Relaxed structures: Fd-3m Lu2Ti2O7(110) on P42/mnm SnO2(110)

1 cell of Lu2Ti2O7(110) on 3 of SnO2(110), with [1-10] along [1-10]; the film is strained by −3.2% and −4.4% in the plane and +3.5% along its normal. The learned potential PET-MAD placed the film on the substrate, for up to three pairs of terminations. DFT then relaxed up to 6 Å on each side of the interface, with the rest of the substrate held and the rest of the film rigid, and the same atoms of each slab alone.

The interface (24 Lu, 156 O, 36 Sn and 24 Ti atoms), relaxed in r2SCAN+rVV10:
240
Lattice="0 6.7203 0 -9.6145 0 0 0 0 57.6" pbc="T T F"
O -6.411 0 7.131
O -3.206 0 7.131
O -0.001 0 7.131
O -8.012 2.111 8.304
O -4.807 2.111 8.304
O -1.602 2.111 8.304
O -8.013 4.6 8.302
O -4.808 4.6 8.302
O -1.603 4.6 8.302
Sn -8.012 6.716 8.297
Sn -4.808 6.716 8.297
Sn -1.603 6.716 8.297
Sn -6.411 3.356 8.567
Sn -3.206 3.356 8.567
Sn -0.001 3.356 8.567
O -9.613 6.716 9.744
O -6.408 6.716 9.744
O -3.203 6.716 9.744
O -6.41 3.359 10.56
O -3.205 3.359 10.56
O -0.001 3.359 10.56
O -8.012 1.313 11.837
O -4.807 1.313 11.837
O -1.602 1.313 11.837
O -8.012 5.403 11.839
O -4.807 5.403 11.839
O -1.603 5.403 11.839
Sn -6.41 6.718 11.791
Sn -3.205 6.718 11.791
Sn 0 6.718 11.791
Sn -8.012 3.358 11.88
Sn -4.808 3.358 11.88
Sn -1.603 3.358 11.88
O -6.41 3.36 13.137
O -3.205 3.36 13.137
O 0 3.36 13.137
O -6.41 0 13.884
O -3.205 0 13.884
O 0 0 13.884
Sn -8.012 0 15.191
Sn -4.807 0 15.191
Sn -1.602 0 15.191
O -8.012 2.054 15.191
O -4.807 2.054 15.191
O -1.602 2.054 15.191
Sn -6.41 3.36 15.191
Sn -3.205 3.36 15.191
Sn 0 3.36 15.191
O -8.012 4.666 15.191
O -4.807 4.666 15.191
O -1.602 4.666 15.191
O -6.41 0 16.497
O -3.205 0 16.497
O 0 0 16.497
O -6.41 3.36 17.245
O -3.205 3.36 17.245
O 0 3.36 17.245
Sn -6.41 0 18.551
Sn -3.205 0 18.551
Sn 0 0 18.551
O -8.012 1.306 18.551
O -4.807 1.306 18.551
O -1.602 1.306 18.551
Sn -8.012 3.36 18.551
Sn -4.807 3.36 18.551
Sn -1.602 3.36 18.551
O -8.012 5.414 18.551
O -4.807 5.414 18.551
O -1.602 5.414 18.551
O -6.41 3.36 19.857
O -3.205 3.36 19.857
O 0 3.36 19.857
O -6.41 0 20.605
O -3.205 0 20.605
O 0 0 20.605
O -1.592 4.657 21.84
Sn -1.598 6.701 21.835
O -8.022 2.034 21.922
O -1.603 2.029 21.924
Sn -6.427 3.361 21.906
Sn -3.186 3.363 21.909
O -8.027 4.663 21.865
O -4.806 4.66 21.916
Sn -8 6.706 21.912
Sn -4.827 6.715 21.924
O -4.801 2.05 21.954
Sn -0.006 3.352 21.966
O -3.164 6.621 23.161
O -0.028 6.65 23.184
O -6.429 6.672 23.269
O -6.481 3.442 23.93
O -0.039 3.418 24.02
O -3.109 3.453 23.955
O -4.739 1.267 25.009
Sn -4.796 3.355 25.098
Sn -3.206 6.695 25.141
Sn -0.004 6.651 25.168
O -8.106 1.27 25.277
Sn -6.407 0.098 25.397
O -1.6 1.217 25.394
Sn -8.054 3.353 25.424
Sn -1.626 3.316 25.516
O -8.007 5.45 25.49
O -4.78 5.443 25.487
O -1.633 5.43 25.528
O -6.297 3.076 26.433
O -3.388 3.14 26.562
O -0.009 3.321 26.666
O -6.122 0.487 27.352
Lu -5.076 2.87 28.226
O -6.483 4.657 28.415
Ti -5.325 6.046 28.565
O -3.994 0.973 28.844
O -3.933 4.732 28.759
O -2.169 2.838 29.778
O -1.876 6.2 29.977
Ti -2.735 1.115 30.171
O -6.075 2.71 30.202
O -8.946 2.843 30.243
Ti -2.689 4.556 30.179
O -5.95 6.362 30.244
Lu -7.471 4.501 30.302
O -8.677 6.183 30.375
Lu -7.564 1.177 30.599
O -4.016 4.615 31.479
O -3.946 1.055 31.604
O -1.516 1.288 31.841
Ti -0.405 2.841 31.755
O -1.576 4.38 31.85
Lu -0.293 6.165 32.05
Ti -5.046 6.193 32.065
Lu -5.229 2.84 32.177
O -6.34 4.82 32.323
O -6.306 0.832 32.446
O -8.723 1.499 32.416
O -8.766 4.166 32.445
Ti -7.591 4.503 33.842
O -4.232 6.164 33.762
Ti -7.573 1.18 33.894
Lu -2.598 1.202 33.87
O -6.654 2.846 33.869
O -3.945 2.846 33.878
O -1.102 2.833 33.883
O -8.353 6.203 33.854
O -1.423 6.199 33.929
Lu -2.588 4.469 33.971
O -6.33 0.898 35.398
O -8.701 1.422 35.382
O -8.685 4.248 35.396
O -6.336 4.79 35.385
Lu -5.113 2.842 35.681
Ti -0.301 2.837 35.681
Ti -5.112 6.2 35.675
Lu -0.297 6.197 35.68
O -3.88 0.89 35.972
O -1.527 1.429 35.983
O -1.52 4.257 35.971
O -3.895 4.784 35.984
Lu -7.506 1.157 37.497
Ti -2.707 1.154 37.497
O -9.139 2.849 37.5
O -6.249 2.84 37.502
O -3.532 2.832 37.503
Lu -7.513 4.519 37.5
Ti -2.71 4.519 37.495
O -8.775 6.203 37.5
O -5.885 6.179 37.501
O -1.878 6.199 37.503
O -3.878 0.888 39.032
O -1.529 1.429 39.02
O -1.522 4.258 39.034
O -3.893 4.782 39.018
Lu -5.104 2.836 39.316
Ti -0.305 2.84 39.311
Ti -5.109 6.197 39.317
Lu -0.306 6.202 39.316
O -6.327 0.897 39.607
O -8.702 1.424 39.62
O -8.687 4.25 39.607
O -6.334 4.789 39.619
Ti -7.517 1.158 41.131
Lu -2.706 1.159 41.136
O -6.685 2.839 41.139
O -3.968 2.843 41.136
O -1.078 2.819 41.137
Ti -7.514 4.514 41.133
Lu -2.699 4.517 41.133
O -8.34 6.192 41.139
O -4.332 6.209 41.136
O -1.441 6.2 41.138
O -6.33 0.898 42.669
O -8.701 1.422 42.653
O -8.685 4.248 42.667
O -6.336 4.79 42.656
Ti -5.112 6.2 42.947
Lu -5.113 2.842 42.952
Ti -0.301 2.837 42.952
Lu -0.297 6.197 42.952
O -3.88 0.89 43.243
O -1.52 4.257 43.243
O -1.527 1.429 43.255
O -3.895 4.784 43.255
Lu -7.377 1.107 44.748
Lu -7.38 4.571 44.736
Ti -2.791 1.141 44.788
O -6.208 2.84 44.754
O -3.555 2.835 44.798
Ti -2.792 4.525 44.789
O -8.739 6.199 44.753
O -5.871 6.198 44.771
O -1.882 6.196 44.752
O -9.015 2.836 44.87
O -1.498 1.483 46.223
O -1.498 4.189 46.223
O -3.898 0.813 46.288
O -3.898 4.863 46.282
Lu -0.447 6.197 46.408
Ti -0.24 2.836 46.534
Lu -5.117 2.84 46.675
O -6.345 0.985 46.865
O -6.346 4.691 46.866
Ti -5.175 6.197 46.931
O -8.789 1.264 47.126
O -8.791 4.41 47.127
Lu -2.737 1.151 48.339
Lu -2.735 4.524 48.343
O -3.923 2.838 48.382
O -1.133 2.837 48.372
O -1.283 6.199 48.35
Ti -7.579 1.209 48.53
Ti -7.581 4.466 48.531
O -4.181 6.196 48.504
O -6.712 2.837 48.692
O -7.114 6.197 48.967
O -8.803 1.392 49.933
O -8.804 4.288 49.935
Ti -0.676 2.839 50.092
Lu -0.443 6.203 50.209
O -1.716 1.308 50.432
O -1.717 4.37 50.429

The strained slab of Fd-3m Lu2Ti2O7(110) alone (24 Lu, 84 O and 24 Ti atoms), relaxed in r2SCAN+rVV10:
132
Lattice="0 6.7203 0 -9.6145 0 0 0 0 35.84" pbc="T T F"
O -6.536 0.994 6.876
O -6.535 4.653 6.876
Lu -5.297 2.823 7.067
Ti -5.498 6.183 7.191
O -4.02 0.968 7.373
O -4.021 4.679 7.372
O -2.213 2.824 8.357
O -1.936 6.184 8.571
Ti -2.766 1.104 8.758
O -8.956 2.822 8.778
Ti -2.766 4.543 8.756
O -6.102 2.823 8.931
O -8.705 6.183 8.947
O -5.947 6.183 8.907
Lu -7.533 1.145 8.972
Lu -7.534 4.5 8.976
O -3.994 1.051 10.154
O -3.994 4.593 10.153
Ti -0.396 2.824 10.316
O -1.544 1.288 10.422
O -1.544 4.36 10.423
Lu -0.301 6.185 10.63
Ti -5.042 6.181 10.725
Lu -5.248 2.822 10.858
O -6.318 0.819 11.021
O -8.721 1.487 10.973
O -8.723 4.159 10.972
O -6.319 4.824 11.019
O -8.385 6.182 12.45
O -4.202 6.181 12.383
Ti -7.608 1.158 12.455
Lu -2.578 1.195 12.527
O -6.682 2.822 12.497
O -3.931 2.826 12.506
O -1.085 2.823 12.478
Ti -7.608 4.486 12.459
Lu -2.574 4.453 12.516
O -1.418 6.186 12.52
O -6.338 0.884 14.003
O -8.709 1.407 13.986
O -8.694 4.234 14
O -6.345 4.775 13.989
Lu -5.121 2.827 14.285
Ti -0.31 2.823 14.285
Ti -5.121 6.186 14.28
Lu -0.305 6.182 14.284
O -3.888 0.875 14.576
O -1.535 1.415 14.588
O -1.528 4.243 14.576
O -3.904 4.769 14.588
Lu -7.515 1.142 16.101
Ti -2.716 1.14 16.101
O -9.148 2.834 16.105
O -6.257 2.826 16.106
O -3.541 2.817 16.108
Lu -7.522 4.505 16.105
Ti -2.718 4.504 16.1
O -8.784 6.189 16.105
O -5.894 6.165 16.106
O -1.886 6.184 16.107
O -3.887 0.874 17.636
O -1.538 1.415 17.625
O -1.531 4.244 17.638
O -3.902 4.768 17.622
Lu -5.113 2.822 17.92
Ti -0.314 2.825 17.916
Ti -5.117 6.183 17.921
Lu -0.314 6.188 17.921
O -6.336 0.883 18.211
O -8.711 1.409 18.224
O -8.695 4.235 18.212
O -6.343 4.775 18.223
Ti -7.525 1.144 19.735
Lu -2.715 1.145 19.74
O -6.694 2.824 19.743
O -3.976 2.829 19.741
O -1.086 2.804 19.741
Ti -7.523 4.5 19.737
Lu -2.708 4.503 19.737
O -8.348 6.177 19.743
O -4.341 6.195 19.74
O -1.45 6.186 19.742
O -6.338 0.884 21.274
O -8.709 1.407 21.258
O -8.694 4.234 21.271
O -6.345 4.775 21.261
Lu -5.121 2.827 21.556
Ti -0.31 2.823 21.557
Ti -5.121 6.186 21.551
Lu -0.305 6.182 21.556
O -3.888 0.875 21.847
O -1.528 4.243 21.847
O -1.535 1.415 21.859
O -3.904 4.769 21.86
Lu -7.389 4.556 23.341
Lu -7.386 1.093 23.352
Ti -2.8 1.126 23.392
O -6.216 2.826 23.359
O -3.564 2.821 23.402
Ti -2.8 4.511 23.394
O -8.747 6.184 23.357
O -5.88 6.184 23.376
O -1.891 6.181 23.356
O -9.023 2.821 23.475
O -1.507 1.469 24.827
O -1.506 4.174 24.827
O -3.907 0.799 24.892
O -3.907 4.848 24.887
Lu -0.456 6.182 25.012
Ti -0.248 2.821 25.139
Lu -5.126 2.825 25.28
O -6.353 0.97 25.47
O -6.354 4.677 25.471
Ti -5.184 6.183 25.535
O -8.797 1.249 25.73
O -8.8 4.395 25.731
Lu -2.746 1.137 26.943
Lu -2.744 4.51 26.948
O -3.931 2.823 26.986
O -1.142 2.822 26.976
O -1.292 6.185 26.955
Ti -7.588 1.195 27.134
Ti -7.59 4.451 27.136
O -4.19 6.181 27.108
O -6.72 2.823 27.297
O -7.123 6.183 27.572
O -8.812 1.377 28.538
O -8.813 4.274 28.539
Ti -0.685 2.824 28.696
Lu -0.452 6.189 28.814
O -1.725 1.293 29.037
O -1.725 4.355 29.033
